Relaxed point defects in Al7Te8Sb2 (C2)

Each is one defect in a periodic cell, named by the atoms that it adds and removes. Nearby atoms may have rearranged, and its site needn't be the most stable one. Unless it was free, the lattice is the bulk crystal's, which may come from another functional.

One interstitial Te atom (Al28Sb8Te33, charge +1, atomic moments summing to 0.5 μB), loosely relaxed in r2SCAN+rVV10:
69
Lattice="14.5217 0 0.0135 -7.1973 -7.3422 10.3636 7.1973 -7.3422 -10.3636" pbc="T T T"
Al 8.259 -7.484 -9.813
Al 12.475 -7.767 -9.48
Al 18.3 -8.644 -7.867
Te 8.096 -5.695 -7.871
Te 11.958 -7.336 -6.872
Al 10.516 -5.046 -6.914
Sb 15.876 -8.814 -6.84
Al 10.119 -9.162 -6.305
Te 5.542 -7.898 -6.029
Sb 13.616 -10.605 -5.351
Te 14.48 -4.723 -5.158
Sb 16.845 -10.854 -4.949
Sb 9.461 -3.678 -4.874
Te 8.879 -7.971 -4.311
Al 4.104 -9.078 -4.122
Al 7.751 -10.244 -3.453
Al 15.091 -2.902 -3.458
Sb 13.288 -8.573 -3.362
Te 2.401 -7.174 -3.395
Al 3.873 -4.963 -3.382
Al 10.77 -8.745 -2.574
Te 6.303 -5.681 -2.506
Te 12.879 -2.473 -2.067
Te 5.575 -9.824 -2.031
Te 9.583 -10.955 -1.638
Te 2.37 -3.608 -1.641
Al 6.565 -3.213 -1.624
Al 13.815 -10.429 -1.544
Te 1.841 -10.39 -0.766
Al 1.942 -7.74 -0.817
Te 9.117 -3.091 -0.811
Te 3.34 -14.174 -0.67
Al 6.115 -7.582 -0.652
Te 10.511 -6.898 -0.669
Te -0.004 -6.306 0.078
Te 7.33 -13.681 0.257
Te 11.261 -14.16 0.594
Al 8.309 -7.596 0.684
Te 3.937 -6.876 0.71
Te 12.62 -10.379 0.849
Te 5.385 -3.06 0.809
Al 12.518 -7.731 0.869
Al 0.646 -10.556 1.644
Te 12.072 -3.619 1.63
Al 7.94 -3.182 1.589
Te 4.819 -11.02 1.707
Te 1.464 -2.416 1.938
Te 8.83 -9.805 2.105
Te 8.141 -5.659 2.515
Al 3.682 -8.748 2.581
Te 12.035 -7.185 3.44
Al 10.57 -4.976 3.38
Al -0.671 -2.879 3.448
Al 6.63 -10.264 3.506
Sb 1.293 -8.981 3.682
Al 10.384 -9.162 4.182
Te 5.527 -7.996 4.377
Te 3.716 -4.318 4.496
Sb -2.327 -10.973 4.909
Te -0.193 -4.677 5.211
Te 8.96 -7.935 6.077
Al 4.079 -9.23 6.24
Sb -1.301 -8.956 6.712
Te 2.355 -7.3 7
Al 3.742 -5.084 7.025
Te 6.269 -5.511 7.709
Al -3.685 -8.707 7.817
Al 6.221 -7.507 9.528
Al 1.996 -7.793 9.586

One interstitial Te atom (Al28Sb8Te33, charge -1, atomic moments summing to 0.6 μB), loosely relaxed in r2SCAN+rVV10:
69
Lattice="14.5217 0 0.0135 -7.1973 -7.3422 10.3636 7.1973 -7.3422 -10.3636" pbc="T T T"
Al 8.298 -7.51 -9.647
Al 12.496 -7.666 -9.488
Al 18.21 -8.703 -7.765
Te 8.113 -5.571 -7.844
Te 12.018 -7.18 -6.908
Al 10.539 -4.951 -6.897
Sb 15.81 -8.901 -6.666
Al 10.375 -9.184 -6.193
Te 5.582 -7.986 -6.024
Te 14.481 -4.702 -5.132
Sb 16.788 -10.917 -4.846
Sb 9.575 -3.648 -4.8
Te 8.946 -7.946 -4.308
Al 4.148 -9.179 -4.124
Sb 13.175 -8.914 -3.627
Al 7.897 -10.245 -3.452
Te 2.597 -7.188 -3.353
Al 4.004 -4.981 -3.381
Al 15.122 -2.926 -3.392
Te 13.643 -12.909 -2.461
Al 10.789 -8.643 -2.484
Te 6.438 -5.641 -2.469
Te 5.69 -9.856 -2.052
Te 12.933 -2.45 -1.977
Te 9.702 -10.934 -1.625
Al 13.877 -10.426 -1.552
Te 13.932 -6.677 -1.602
Te 2.437 -3.658 -1.626
Al 6.624 -3.157 -1.588
Te 1.864 -10.174 -0.739
Al 6.197 -7.613 -0.669
Al 1.74 -7.488 -0.695
Te 9.151 -2.961 -0.725
Te 3.292 -14.158 -0.649
Te 10.483 -6.822 -0.565
Te 7.272 -13.587 0.03
Te 11.279 -14.159 0.734
Al 8.328 -7.598 0.749
Te 4.047 -6.841 0.65
Te 12.676 -10.194 0.825
Al 12.761 -7.506 0.763
Te 5.417 -2.965 0.815
Te 0.541 -6.497 1.532
Te 4.834 -10.922 1.72
Al 0.674 -10.408 1.656
Te 12.098 -3.644 1.719
Al 7.94 -3.166 1.676
Te 8.857 -9.827 2.136
Te 1.63 -2.422 2.068
Al 3.725 -8.639 2.59
Te 8.115 -5.643 2.561
Te 11.97 -7.193 3.443
Al 6.653 -10.23 3.531
Al 10.553 -4.988 3.474
Al -0.56 -2.932 3.471
Sb 1.352 -8.906 3.751
Al 10.4 -9.166 4.212
Te 5.591 -7.949 4.405
Sb 4.928 -3.705 4.84
Sb -2.254 -10.922 4.934
Te 0.102 -4.714 5.194
Te 8.98 -7.975 6.127
Al 4.174 -9.191 6.294
Sb -1.267 -8.9 6.753
Te 2.546 -7.182 7.017
Al 4.006 -4.951 6.98
Al -3.659 -8.714 7.866
Al 2.063 -7.665 9.588
Al 6.263 -7.515 9.709

Al in place of one Sb atom (Al29Sb7Te32, charge +2), loosely relaxed in r2SCAN+rVV10:
68
Lattice="14.5217 0 0.0135 -7.1973 -7.3422 10.3636 7.1973 -7.3422 -10.3636" pbc="T T T"
Al 8.298 -7.586 -9.732
Al 12.545 -7.706 -9.501
Te 8.086 -5.642 -7.881
Al 18.184 -8.687 -7.796
Te 12.017 -7.15 -6.928
Sb 15.794 -8.947 -6.704
Al 10.36 -9.152 -6.223
Te 5.496 -7.928 -6.013
Te 14.616 -4.734 -5.156
Sb 16.789 -10.962 -4.882
Te 8.911 -7.919 -4.365
Al 4.079 -9.182 -4.136
Sb 13.182 -8.899 -3.67
Al 7.805 -10.193 -3.492
Al 15.191 -2.89 -3.475
Al 11.169 -12.248 -3.421
Te 2.413 -7.22 -3.353
Al 3.963 -5.117 -3.236
Al 10.767 -8.67 -2.59
Te 6.357 -5.743 -2.366
Te 5.596 -9.85 -2.055
Te 12.954 -2.508 -2.078
Te 9.616 -10.92 -1.703
Al 13.83 -10.521 -1.66
Te 2.52 -3.537 -1.664
Al 6.687 -3.25 -1.565
Al 1.898 -7.677 -0.76
Te 9.206 -3.007 -0.812
Te 3.343 -14.137 -0.652
Te 10.42 -6.817 -0.712
Te 1.744 -10.282 -0.546
Al 6.04 -7.688 -0.514
Te 14.391 -6.246 -0.169
Te 7.31 -13.639 -0.016
Te 12.41 -10.353 0.618
Te 11.285 -14.183 0.668
Al 12.459 -7.695 0.728
Al 8.315 -7.627 0.709
Te 5.448 -3.009 0.788
Te 3.839 -6.947 0.918
Te 5.051 -10.974 1.562
Al 7.997 -3.206 1.619
Al 0.26 -10.472 1.697
Te 12.13 -3.591 1.662
Te 8.943 -9.857 2.074
Te 1.622 -2.451 2.058
Te 8.261 -5.671 2.503
Al 3.909 -8.899 2.764
Al 3.364 -12.324 3.141
Te 12.173 -7.218 3.36
Al 10.678 -4.952 3.43
Al 6.768 -10.282 3.504
Al -0.592 -2.852 3.458
Al 10.459 -9.106 4.1
Al 0.01 -9.917 4.227
Te 5.818 -7.903 4.343
Sb 2.625 -10.316 4.76
Sb 4.996 -3.593 4.875
Sb -2.412 -11.035 4.987
Te -0.029 -4.668 5.179
Te 9.078 -7.913 6.033
Al 4.322 -8.936 6.275
Sb -1.179 -8.997 6.725
Te 2.508 -7.139 6.922
Al -3.617 -8.595 7.796
Te 6.415 -5.65 7.808
Al 2.09 -7.703 9.516
Al 6.251 -7.568 9.649

Al in place of one Sb atom (Al29Sb7Te32, charge +4), loosely relaxed in r2SCAN+rVV10:
68
Lattice="14.5217 0 0.0135 -7.1973 -7.3422 10.3636 7.1973 -7.3422 -10.3636" pbc="T T T"
Al 12.401 -7.745 -9.598
Al 8.248 -7.471 -9.428
Al 18.08 -8.75 -7.788
Te 8.127 -5.463 -7.528
Te 12.073 -7.272 -6.971
Al 10.655 -5.066 -6.897
Sb 15.685 -9.007 -6.713
Al 10.336 -9.203 -6.21
Te 5.419 -7.971 -6.034
Te 14.406 -4.697 -5.19
Al 11.891 -3.578 -5.015
Sb 16.668 -11.008 -4.886
Te 8.919 -7.955 -4.33
Al 3.975 -9.212 -4.165
Sb 13.142 -8.991 -3.733
Al 7.79 -10.246 -3.508
Al 10.89 -12.226 -3.45
Te 16.845 -7.203 -3.364
Al 3.873 -5.018 -3.392
Al 15.158 -2.876 -3.401
Te 6.349 -5.663 -2.653
Al 10.773 -8.716 -2.567
Te 5.582 -9.872 -2.112
Te 12.836 -2.552 -2.069
Te 9.561 -10.91 -1.612
Al 13.809 -10.442 -1.644
Te 2.355 -3.676 -1.612
Al 6.504 -3.224 -1.631
Al 6.328 -7.636 -0.882
Te 1.844 -10.473 -0.845
Al 2.141 -7.818 -0.827
Te 9.046 -3.049 -0.815
Te 10.746 -6.808 -0.7
Te 3.122 -14.163 -0.611
Te 7 -13.656 -0.433
Al 8.464 -7.548 0.553
Te 4.198 -6.838 0.555
Te 11.011 -14.184 0.71
Te 12.612 -10.474 0.762
Te 5.314 -3.045 0.776
Te 0.391 -6.664 0.871
Al 12.486 -7.817 0.986
Te 4.8 -10.968 1.64
Al 0.625 -10.495 1.554
Al 7.848 -3.257 1.6
Te 12.048 -3.65 1.672
Te 9.029 -9.817 1.965
Te 1.542 -2.446 2.104
Al 3.615 -8.648 2.335
Te 8.082 -5.755 2.461
Sb 1.073 -8.358 3.098
Al 6.856 -10.326 3.219
Al 10.482 -4.989 3.394
Te 12.001 -7.18 3.508
Al -0.677 -2.915 3.491
Al 10.388 -9.174 4.195
Te 5.442 -8.294 4.317
Sb -2.364 -10.99 4.905
Sb 4.938 -3.705 4.882
Te 0.045 -4.737 5.152
Te 8.909 -7.95 6.053
Sb -1.383 -8.941 6.727
Te 2.406 -7.277 6.832
Al 4.92 -7.829 6.877
Al -3.761 -8.694 7.876
Te 6.268 -5.758 7.88
Al 1.891 -7.762 9.472
Al 6.113 -7.502 9.976

Al in place of one Sb atom (Al29Sb7Te32, charge -2), relaxed in r2SCAN+rVV10:
68
Lattice="14.5217 0 0.0135 -7.1973 -7.3422 10.3636 7.1973 -7.3422 -10.3636" pbc="T T T"
Al 8.297 -7.591 -9.697
Al 12.488 -7.693 -9.506
Te 8.078 -5.636 -7.952
Al 18.195 -8.706 -7.812
Te 11.978 -7.165 -6.955
Sb 15.793 -8.934 -6.733
Al 10.378 -9.162 -6.227
Te 5.524 -7.972 -6.03
Te 14.554 -4.688 -5.215
Sb 16.768 -10.949 -4.905
Sb 9.442 -3.621 -4.914
Te 8.942 -7.955 -4.33
Al 4.076 -9.178 -4.137
Sb 13.193 -8.957 -3.643
Al 7.864 -10.237 -3.473
Al 15.111 -2.883 -3.485
Te 2.454 -7.184 -3.422
Al 3.921 -4.968 -3.404
Al 10.807 -8.7 -2.547
Te 6.356 -5.666 -2.514
Te 5.646 -9.838 -2.077
Te 12.892 -2.501 -2.103
Te 9.673 -10.952 -1.654
Te 2.402 -3.605 -1.671
Al 6.607 -3.181 -1.667
Al 13.878 -10.524 -1.58
Te 1.865 -10.338 -0.788
Al 2.021 -7.723 -0.825
Te 9.14 -3.011 -0.81
Al 6.117 -7.588 -0.659
Te 10.544 -6.848 -0.663
Te 14.51 -6.304 -0.076
Te 7.292 -13.629 0.038
Te 11.285 -14.213 0.66
Al 8.34 -7.599 0.651
Te 3.977 -6.903 0.728
Te 12.704 -10.338 0.801
Al 12.575 -7.732 0.837
Te 5.423 -3.001 0.759
Al 7.949 -3.192 1.595
Te 4.816 -10.955 1.678
Te 12.111 -3.627 1.669
Al 0.804 -10.281 1.864
Te 8.851 -9.801 2.086
Te 1.625 -2.499 2.068
Te 8.155 -5.666 2.485
Al 3.32 -8.788 2.733
Al 3.251 -12.26 3.392
Te 12.084 -7.18 3.418
Al 10.58 -4.992 3.401
Al 6.596 -10.221 3.467
Al -0.587 -2.909 3.465
Al 1.076 -8.827 3.994
Al 10.442 -9.175 4.137
Te 5.544 -7.975 4.345
Sb -2.266 -10.98 4.883
Sb 4.968 -3.634 4.912
Te 0.043 -4.71 5.181
Te 9.03 -7.947 6.037
Al 4.083 -9.229 6.153
Sb -1.225 -8.938 6.646
Te 2.487 -7.194 6.943
Al 3.974 -4.997 6.97
Al -3.618 -8.718 7.786
Te 6.412 -5.654 7.854
Al 2.055 -7.708 9.518
Al 6.265 -7.63 9.643
Te -3.9 -6.866 9.674

Al in place of one Sb atom (Al29Sb7Te32, charge +1, atomic moments summing to 0.4 μB), loosely relaxed in r2SCAN+rVV10:
68
Lattice="14.5217 0 0.0135 -7.1973 -7.3422 10.3636 7.1973 -7.3422 -10.3636" pbc="T T T"
Al 8.292 -7.592 -9.702
Al 12.521 -7.725 -9.489
Te 8.105 -5.633 -7.9
Al 18.193 -8.684 -7.806
Te 12.016 -7.161 -6.92
Sb 15.8 -8.927 -6.712
Al 10.354 -9.151 -6.216
Te 5.513 -7.926 -6.027
Te 14.582 -4.733 -5.162
Sb 16.792 -10.947 -4.894
Te 8.913 -7.923 -4.347
Al 4.088 -9.167 -4.148
Sb 13.175 -8.902 -3.659
Al 7.819 -10.199 -3.473
Al 15.17 -2.902 -3.468
Te 2.446 -7.193 -3.393
Al 3.97 -5.047 -3.298
Al 10.769 -8.675 -2.569
Te 6.333 -5.721 -2.338
Te 5.603 -9.832 -2.059
Te 12.927 -2.508 -2.084
Te 9.627 -10.926 -1.678
Al 13.835 -10.536 -1.666
Te 2.457 -3.6 -1.645
Al 6.626 -3.219 -1.542
Al 1.912 -7.726 -0.818
Te 9.173 -3.017 -0.805
Te 1.797 -10.343 -0.715
Te 10.424 -6.833 -0.683
Te 3.318 -14.173 -0.633
Al 6.027 -7.674 -0.5
Te 14.368 -6.324 -0.248
Te 7.293 -13.666 -0.014
Te 11.276 -14.188 0.653
Te 12.498 -10.381 0.65
Al 8.304 -7.626 0.728
Al 12.465 -7.737 0.751
Te 5.422 -3.027 0.84
Te 3.8 -7.003 0.92
Te 5.049 -10.993 1.55
Al 0.448 -10.439 1.646
Al 7.98 -3.195 1.623
Te 12.128 -3.597 1.663
Te 8.962 -9.842 2.099
Te 1.62 -2.475 2.069
Te 8.232 -5.658 2.513
Al 3.854 -8.964 2.788
Al 3.372 -12.32 3.163
Te 12.175 -7.198 3.372
Al 10.654 -4.959 3.422
Al 6.762 -10.281 3.487
Al -0.596 -2.865 3.466
Al 0.083 -9.435 4.065
Al 10.498 -9.125 4.146
Te 5.799 -7.915 4.322
Sb 2.567 -10.348 4.791
Sb 4.979 -3.595 4.896
Sb -2.256 -10.949 4.988
Te -0.041 -4.671 5.2
Te 9.081 -7.943 6.062
Al 4.301 -8.967 6.241
Sb -1.202 -8.917 6.804
Te 2.503 -7.148 6.915
Al 3.967 -4.924 6.958
Te 6.409 -5.668 7.805
Al -3.632 -8.669 7.855
Al 2.08 -7.718 9.505
Al 6.255 -7.585 9.653

Al in place of one Sb atom (Al29Sb7Te32, charge +3, atomic moments summing to 0.4 μB), loosely relaxed in r2SCAN+rVV10:
68
Lattice="14.5217 0 0.0135 -7.1973 -7.3422 10.3636 7.1973 -7.3422 -10.3636" pbc="T T T"
Al 12.403 -7.78 -9.658
Al 8.203 -7.405 -9.445
Al 18.093 -8.722 -7.792
Te 8.09 -5.427 -7.548
Al 10.647 -5.195 -7.09
Te 12.112 -7.337 -7.042
Sb 15.697 -8.998 -6.717
Al 10.353 -9.23 -6.222
Te 5.425 -7.963 -6.02
Te 14.231 -4.592 -5.106
Al 11.584 -3.943 -4.994
Sb 16.662 -10.987 -4.868
Te 8.956 -7.964 -4.335
Al 3.979 -9.199 -4.151
Sb 13.174 -8.98 -3.719
Al 7.837 -10.266 -3.518
Te 16.852 -7.179 -3.365
Al 3.891 -5.005 -3.411
Al 15.091 -2.793 -3.329
Te 6.373 -5.662 -2.668
Al 10.81 -8.756 -2.571
Te 5.619 -9.867 -2.122
Te 12.995 -2.364 -1.771
Te 9.618 -10.975 -1.666
Al 13.834 -10.519 -1.66
Al 6.537 -3.222 -1.654
Te 2.373 -3.667 -1.64
Al 6.349 -7.628 -0.882
Te 1.871 -10.417 -0.83
Al 2.162 -7.787 -0.816
Te 9.075 -3.042 -0.819
Te 10.739 -6.834 -0.703
Te 3.12 -14.158 -0.625
Te 7 -13.669 -0.439
Al 8.476 -7.577 0.571
Te 4.225 -6.825 0.552
Te 11.006 -14.137 0.739
Te 5.337 -3.072 0.742
Te 12.626 -10.418 0.771
Te 0.413 -6.63 0.885
Al 12.505 -7.79 0.993
Te 4.79 -10.907 1.65
Al 0.639 -10.431 1.55
Al 7.863 -3.25 1.596
Te 12.035 -3.645 1.696
Te 8.924 -9.846 2.022
Te 1.524 -2.39 2.086
Al 3.713 -8.56 2.445
Te 8.108 -5.742 2.449
Sb 1.121 -8.31 3.108
Al 6.706 -10.126 3.346
Al 10.49 -4.976 3.426
Te 11.995 -7.175 3.513
Al -0.673 -2.901 3.489
Al 10.37 -9.17 4.183
Te 5.535 -7.94 4.341
Sb -2.356 -10.967 4.892
Sb 4.964 -3.699 4.877
Te 0.041 -4.734 5.134
Te 8.923 -7.929 6.051
Al 4.339 -8.955 6.528
Sb -1.367 -8.927 6.722
Te 2.414 -7.261 6.881
Al 3.917 -4.998 6.954
Al -3.754 -8.685 7.856
Te 6.357 -5.668 7.889
Al 1.914 -7.748 9.488
Al 6.117 -7.341 9.922

Al in place of one Sb atom (Al29Sb7Te32, charge -1, atomic moments summing to 0.3 μB), relaxed in r2SCAN+rVV10:
68
Lattice="14.5217 0 0.0135 -7.1973 -7.3422 10.3636 7.1973 -7.3422 -10.3636" pbc="T T T"
Al 8.31 -7.589 -9.713
Al 12.495 -7.681 -9.522
Te 8.077 -5.672 -7.915
Al 18.181 -8.697 -7.809
Te 11.988 -7.154 -6.961
Al 10.452 -4.935 -6.937
Sb 15.786 -8.935 -6.715
Al 10.377 -9.157 -6.238
Te 5.512 -7.965 -6.027
Te 14.538 -4.682 -5.191
Sb 16.777 -10.955 -4.899
Sb 9.54 -3.745 -4.759
Te 8.919 -7.965 -4.347
Al 4.075 -9.179 -4.133
Sb 13.179 -8.931 -3.662
Al 7.841 -10.243 -3.481
Al 15.135 -2.874 -3.473
Te 2.435 -7.194 -3.409
Al 3.922 -4.991 -3.41
Al 10.784 -8.699 -2.57
Te 6.352 -5.677 -2.505
Te 5.63 -9.843 -2.061
Te 12.926 -2.49 -2.071
Te 9.662 -10.96 -1.679
Te 2.444 -3.589 -1.682
Al 6.624 -3.192 -1.661
Al 13.844 -10.514 -1.615
Al 1.978 -7.691 -0.814
Te 9.148 -3 -0.79
Te 3.308 -14.181 -0.698
Te 1.808 -10.31 -0.71
Al 6.113 -7.593 -0.656
Te 10.494 -6.836 -0.695
Te 14.46 -6.278 -0.114
Te 7.297 -13.603 0.049
Te 11.273 -14.202 0.655
Al 8.323 -7.594 0.665
Te 3.963 -6.824 0.714
Te 12.593 -10.331 0.752
Al 12.519 -7.698 0.805
Te 5.422 -2.986 0.751
Al 7.943 -3.185 1.61
Te 4.759 -10.869 1.73
Te 12.102 -3.616 1.668
Al 0.574 -10.426 1.77
Te 8.836 -9.809 2.079
Te 1.622 -2.489 2.058
Te 8.17 -5.662 2.492
Al 3.547 -8.593 2.736
Te 12.1 -7.2 3.401
Al 10.603 -4.992 3.41
Al 6.614 -10.211 3.492
Al -0.592 -2.896 3.457
Al 1.351 -9.209 3.889
Al 10.439 -9.184 4.125
Te 5.612 -7.94 4.415
Sb -2.282 -11.004 4.867
Sb 4.978 -3.621 4.897
Te 0.002 -4.708 5.175
Te 9.049 -7.94 6.029
Al 4.12 -9.231 6.204
Sb -1.21 -8.972 6.632
Te 2.491 -7.206 6.925
Al 3.973 -4.995 6.947
Al -3.595 -8.691 7.773
Te 6.415 -5.647 7.845
Al 2.043 -7.696 9.513
Al 6.264 -7.602 9.656

Al in place of one Te atom (Al29Sb8Te31, charge +1), loosely relaxed in r2SCAN+rVV10:
68
Lattice="14.5217 0 0.0135 -7.1973 -7.3422 10.3636 7.1973 -7.3422 -10.3636" pbc="T T T"
Al 8.314 -7.649 -9.743
Al 12.521 -7.707 -9.49
Te 8.075 -5.705 -7.933
Al 18.141 -8.621 -7.81
Te 11.996 -7.143 -6.928
Sb 15.748 -8.864 -6.753
Al 10.376 -9.133 -6.191
Te 5.508 -8.004 -6.037
Te 14.554 -4.729 -5.214
Sb 16.641 -10.827 -4.844
Te 8.993 -7.903 -4.277
Al 4.058 -9.159 -4.113
Sb 13.24 -8.917 -3.676
Al 15.072 -2.935 -3.456
Al 7.935 -10.204 -3.443
Te 2.409 -7.176 -3.403
Al 3.884 -4.964 -3.37
Te 6.357 -5.631 -2.562
Al 10.883 -8.663 -2.489
Te 5.694 -9.827 -2.096
Te 12.82 -2.553 -2.113
Al 14.043 -10.578 -1.743
Te 9.727 -10.905 -1.597
Te 2.332 -3.652 -1.621
Al 6.57 -3.182 -1.611
Te 2.095 -10.616 -0.986
Al 2.098 -7.946 -0.862
Te 9.114 -2.98 -0.799
Al 6.209 -7.571 -0.748
Te 10.443 -6.676 -0.718
Te 7.339 -13.6 0.169
Al -0.129 -7.691 0.415
Te 11.309 -14.19 0.635
Te 12.932 -9.999 0.623
Te 4.019 -6.845 0.609
Al 8.345 -7.541 0.685
Te 5.38 -3.009 0.799
Al 12.315 -6.503 1.163
Al 0.867 -10.644 1.399
Te 4.892 -10.978 1.643
Al 7.912 -3.168 1.607
Te 12.091 -3.711 1.778
Te 8.898 -9.779 2.064
Te 1.625 -2.491 2.1
Al 3.832 -8.685 2.486
Te 8.098 -5.636 2.522
Al 3.293 -12.29 3.366
Sb 1.359 -8.858 3.35
Al 6.691 -10.252 3.47
Al -0.551 -2.93 3.528
Al 10.446 -4.955 3.585
Te 11.959 -7.104 3.697
Al 10.348 -9.193 4.212
Te 5.595 -7.969 4.347
Sb -2.337 -10.983 4.895
Sb 4.978 -3.601 4.918
Te 0.127 -4.703 5.23
Sb 2.164 -10.828 5.328
Te 8.938 -7.973 6.109
Al 4.062 -9.151 6.179
Sb -1.309 -8.965 6.707
Te 2.466 -7.151 6.948
Al 3.968 -4.949 6.985
Al -3.694 -8.753 7.825
Te 6.39 -5.707 7.812
Al 2.035 -7.682 9.532
Al 6.258 -7.665 9.621
Te -3.871 -6.898 9.701

Al in place of one Te atom (Al29Sb8Te31, charge +3), loosely relaxed in r2SCAN+rVV10:
68
Lattice="14.5217 0 0.0135 -7.1973 -7.3422 10.3636 7.1973 -7.3422 -10.3636" pbc="T T T"
Al 8.401 -7.47 -9.759
Al 12.641 -7.885 -9.205
Al 18.213 -8.576 -7.871
Te 8.03 -5.66 -7.844
Sb 15.813 -9.103 -6.845
Al 13.169 -8.407 -6.556
Al 9.598 -9.981 -5.978
Te 5.453 -7.952 -6.002
Te 14.474 -4.724 -5.137
Sb 16.687 -10.993 -4.874
Sb 9.362 -3.502 -4.673
Te 8.885 -7.898 -4.451
Al 3.975 -9.176 -4.135
Sb 13.018 -8.838 -3.748
Al 7.798 -10.114 -3.411
Te 16.901 -7.168 -3.419
Al 3.911 -4.966 -3.439
Al 15.139 -2.901 -3.438
Al 11.207 -12.309 -3.331
Al 10.657 -8.549 -2.595
Te 6.348 -5.715 -2.571
Te 5.563 -9.922 -2.096
Te 12.93 -2.438 -2.038
Te 9.676 -10.87 -1.682
Al 13.928 -10.444 -1.711
Te 2.446 -3.608 -1.659
Al 6.622 -3.228 -1.704
Te 9.165 -3.002 -0.853
Te 1.878 -10.307 -0.802
Al 1.961 -7.651 -0.84
Al 6.189 -7.644 -0.738
Te 10.517 -6.762 -0.675
Te 3.539 -14.212 -0.474
Te 0.039 -6.191 0.069
Te 7.453 -13.705 0.526
Te 11.334 -14.105 0.629
Te 4.031 -6.89 0.647
Te 12.626 -10.248 0.651
Al 8.362 -7.664 0.651
Te 5.411 -3.152 0.712
Al 12.55 -7.606 0.834
Al 7.932 -3.38 1.482
Al 0.577 -10.549 1.557
Te 4.911 -11.08 1.714
Te 11.943 -3.596 1.66
Te 1.514 -2.453 1.898
Te 8.894 -9.845 2.112
Al 3.822 -8.722 2.521
Te 8.129 -5.77 2.509
Al 2.912 -11.583 3.342
Al -0.69 -2.808 3.298
Te 12.119 -7.15 3.444
Al 10.525 -5.04 3.431
Al 6.693 -10.251 3.536
Sb 1.381 -8.964 3.584
Al 10.448 -9.131 4.181
Te 5.569 -7.977 4.388
Sb 4.857 -3.593 4.807
Sb -2.268 -10.943 4.874
Te 0.442 -4.502 4.98
Te 9.034 -7.933 6.11
Al 4.113 -9.114 6.304
Sb -1.251 -8.929 6.684
Te 2.468 -7.098 6.989
Te 6.458 -5.572 7.769
Al -3.601 -8.678 7.878
Al 2.063 -7.689 9.593
Al 6.329 -7.521 9.633

Al in place of one Te atom (Al29Sb8Te31, charge +5), loosely relaxed in r2SCAN+rVV10:
68
Lattice="14.5217 0 0.0135 -7.1973 -7.3422 10.3636 7.1973 -7.3422 -10.3636" pbc="T T T"
Al 8.347 -7.561 -9.774
Te 7.961 -5.718 -7.889
Al 18.271 -8.545 -7.816
Sb 15.873 -9.022 -6.744
Al 9.704 -9.981 -5.95
Te 5.537 -7.946 -5.969
Te 14.899 -4.79 -5.318
Sb 16.706 -10.998 -4.826
Al 14.868 -7.426 -4.783
Sb 9.285 -3.571 -4.597
Te 8.918 -7.882 -4.455
Al 4.119 -9.308 -4.173
Sb 13.013 -8.978 -3.592
Al 3.953 -4.859 -3.468
Al 7.854 -10.094 -3.372
Al 15.108 -2.988 -3.371
Te 2.588 -7.238 -3.292
Al 10.623 -8.467 -2.543
Te 6.303 -5.705 -2.509
Te 5.595 -9.92 -2.039
Te 12.87 -2.567 -2.049
Te 9.778 -10.853 -1.708
Al 6.584 -3.223 -1.656
Al 13.908 -10.541 -1.569
Te 2.448 -3.623 -1.642
Te 3.24 -14.067 -0.858
Te 1.865 -10.328 -0.709
Al 1.811 -7.693 -0.712
Al 6.05 -7.619 -0.66
Te 9.087 -2.937 -0.72
Te 10.369 -6.703 -0.627
Te 14.239 -6.262 -0.487
Al 5.449 -0.489 -0.071
Te 7.358 -13.535 0.056
Te 11.331 -14.107 0.629
Te 12.552 -10.274 0.735
Al 8.216 -7.578 0.713
Te 3.874 -6.879 0.734
Al 12.446 -7.608 0.78
Te 5.274 -2.938 0.771
Al 0.501 -10.576 1.626
Al 7.76 -3.206 1.589
Te 4.77 -11.223 1.698
Te 11.951 -3.569 1.684
Te 1.57 -2.49 1.914
Te 8.839 -9.852 2.004
Al 3.736 -8.821 2.53
Te 8.017 -5.638 2.56
Al -0.637 -2.819 3.31
Al 2.784 -11.64 3.391
Al 6.632 -10.388 3.354
Te 12.061 -7.131 3.39
Al 10.48 -5 3.411
Sb 1.324 -9.025 3.666
Al 10.439 -9.185 4.062
Te 5.569 -8.177 4.349
Sb -2.207 -10.917 4.833
Sb 4.979 -3.568 4.8
Te 0.481 -4.483 5.022
Te 8.902 -8.077 5.939
Al 4.067 -9.198 6.299
Sb -1.277 -8.894 6.709
Te 2.537 -7.109 6.928
Al 4.086 -4.952 6.93
Al -3.737 -8.689 7.692
Te 6.508 -5.626 7.799
Al 2.112 -7.634 9.508
Al 6.29 -7.599 9.607
